Computed properties of AuIF6 (Immm)

AuIF6 was derived from AgIF6 (Fm-3m; itself a constructed crystal) by replacing Ag by Au.

How was it computed?
The geometry is from PBEsol (VASP, 520 eV cutoff) under symmetry constraints. Single-point runs followed with the hybrid HSE06 (VASP) and r2SCAN (Quantum ESPRESSO).

Computing times, on virtual CPUs of a shared Intel Xeon server
Method | k-points | One run
PBEsol (VASP) | 5×5×5 | not given
r2SCAN (Quantum ESPRESSO) | 5×5×5 | 6.5 min on 6 CPUs
HSE06 (VASP) | 3×3×3 | not given
One run is the wall time to compute the 8-atom cell from scratch, at fixed geometry with those k-points, plus any analysis of its bands, orbitals and charges, which differs between methods. Semilocal runs correct the energies, forces and stresses of HSE06 (VASP) for a coarse k-mesh, and a single run's time leaves them out.

The relaxed crystal lies within 0.1 Å of the higher symmetry Fm-3m. In a test of crystals so near a higher symmetry, about one in twenty had stopped over 1 meV per atom short of its minimum. Spin-orbit coupling is left out of the properties listed below, though the crystal holds I. The formation energy's elemental references include the I2 molecule. The HSE06 k-mesh is coarse, which can put its gap about 0.05 eV off.

Where are the atoms?
The crystal is orthorhombic (Immm). Its primitive cell in fractional coordinates:
a, b, c = 6.208, 6.208, 6.208 Å; α, β, γ = 120.31°, 120.08°, 89.66°
F 0.7305 0.7311 0.4616
F 0.2695 0.2689 0.5384
F 0.2712 0.2712 0
F 0.7288 0.7288 0
F 0.2695 0.7311 0.0006
F 0.7305 0.2689 0.9994
Au 0 0 0
I 0.5 0.5 0

Au has 6 F at 2.36 to 2.39 Å; I has 6 F at 2.01 to 2.02 Å.

What does the calculation predict?
Property | PBEsol | HSE06 | r2SCAN
Band gap (eV) | 0.45 | 1.58 | 0.65
Formation energy (eV/atom) | −1.247 | n/a | n/a
Volume per atom (Å³) | 21.08 | n/a | n/a
Harmonic-mean hole mass (m_e) | 0.48 | 0.47 | 0.49
Highest TO phonon at Γ (cm⁻¹) | 441 | n/a | n/a

In PBEsol the gap is indirect; the valence edge is mainly Au d and F p; the conduction edge is mainly Au s and I p. The machine-learned potential PET-MAD-S 1.6 has no result, as it relaxes the crystal to another structure.

What is known of its stability?
At 0 K, PBEsol finds a vibration that is very soft or unstable.